Relaxed surfaces of Ga2Hf5N3 (R-3m)

Miller indices refer to the conventional cell with roughly a = 3.2 Å, c = 49.8 Å. A slab's termination, or an adsorbate's site, needn't be the most stable one. Unless it was free, the lattice is the bulk crystal's, which may come from another functional.

A (0001) slab (Ga2Hf5N3), relaxed in r2SCAN with the first 5 atoms held:
10
Lattice="3.1903 0 0 -1.5951 2.7628 0 0 0 29.3509" pbc="T T F"
Ga 0 0 12.244
Hf 1.595 0.921 14.429
N 0 1.842 15.766
Hf 0 0 17.048
N 1.595 0.921 18.33
Hf 0 0 7.514
N 0 1.842 8.782
Hf 1.595 0.921 10.026
Hf 0 1.842 19.695
Ga 0 0 21.858

A (0001) slab with CO added as an adsorbate (CGa6Hf15N9O), relaxed in r2SCAN with the first 21 atoms held:
32
Lattice="0 5.5257 0 -4.7854 2.7628 0 0 0 29.3509" pbc="T T F"
Ga 0 0 6.243
Ga -1.595 2.763 6.243
Ga -3.19 5.526 6.243
Hf -3.19 1.842 8.406
Hf 0 1.842 8.406
Hf -1.595 4.605 8.406
N -1.595 0.921 9.771
N -3.19 3.684 9.771
N 0 3.684 9.771
Hf 0 0 11.053
Hf -1.595 2.763 11.053
Hf -3.19 5.526 11.053
N -3.19 1.842 12.335
N 0 1.842 12.335
N -1.595 4.605 12.335
Hf -1.595 0.921 13.671
Hf -3.19 3.684 13.671
Hf 0 3.684 13.671
Ga 0 0 15.857
Ga -1.595 2.763 15.857
Ga -3.19 5.526 15.857
Hf -1.591 0.919 18.016
Hf -3.197 3.681 18.068
Hf -0.001 3.691 18.068
N -3.148 1.817 19.326
N -0.038 1.833 19.323
N -1.607 4.642 19.323
Hf -1.607 2.726 20.633
Hf -3.165 5.555 20.633
Hf -0.08 0.046 20.709
C -1.512 0.873 21.921
O -2.673 1.543 22.205

A (0001) slab with CO added as an adsorbate (CGa6Hf15N9O), relaxed in r2SCAN with the first 21 atoms held:
32
Lattice="0 5.5257 0 -4.7854 2.7628 0 0 0 29.3509" pbc="T T F"
Ga 0 0 6.243
Ga -1.595 2.763 6.243
Ga -3.19 5.526 6.243
Hf -3.19 1.842 8.406
Hf 0 1.842 8.406
Hf -1.595 4.605 8.406
N -1.595 0.921 9.771
N -3.19 3.684 9.771
N 0 3.684 9.771
Hf 0 0 11.053
Hf -1.595 2.763 11.053
Hf -3.19 5.526 11.053
N -3.19 1.842 12.335
N 0 1.842 12.335
N -1.595 4.605 12.335
Hf -1.595 0.921 13.671
Hf -3.19 3.684 13.671
Hf 0 3.684 13.671
Ga 0 0 15.857
Ga -1.595 2.763 15.857
Ga -3.19 5.526 15.857
Hf -3.19 3.714 18.088
Hf -4.778 6.428 18.07
Hf -1.601 6.428 18.07
N -3.19 1.857 19.242
N -4.747 4.602 19.349
N -1.632 4.602 19.349
Hf -1.59 2.753 20.56
Hf -0.002 5.515 20.559
Hf -3.189 5.737 20.872
O -3.189 3.405 21.943
C -3.19 1.974 21.979
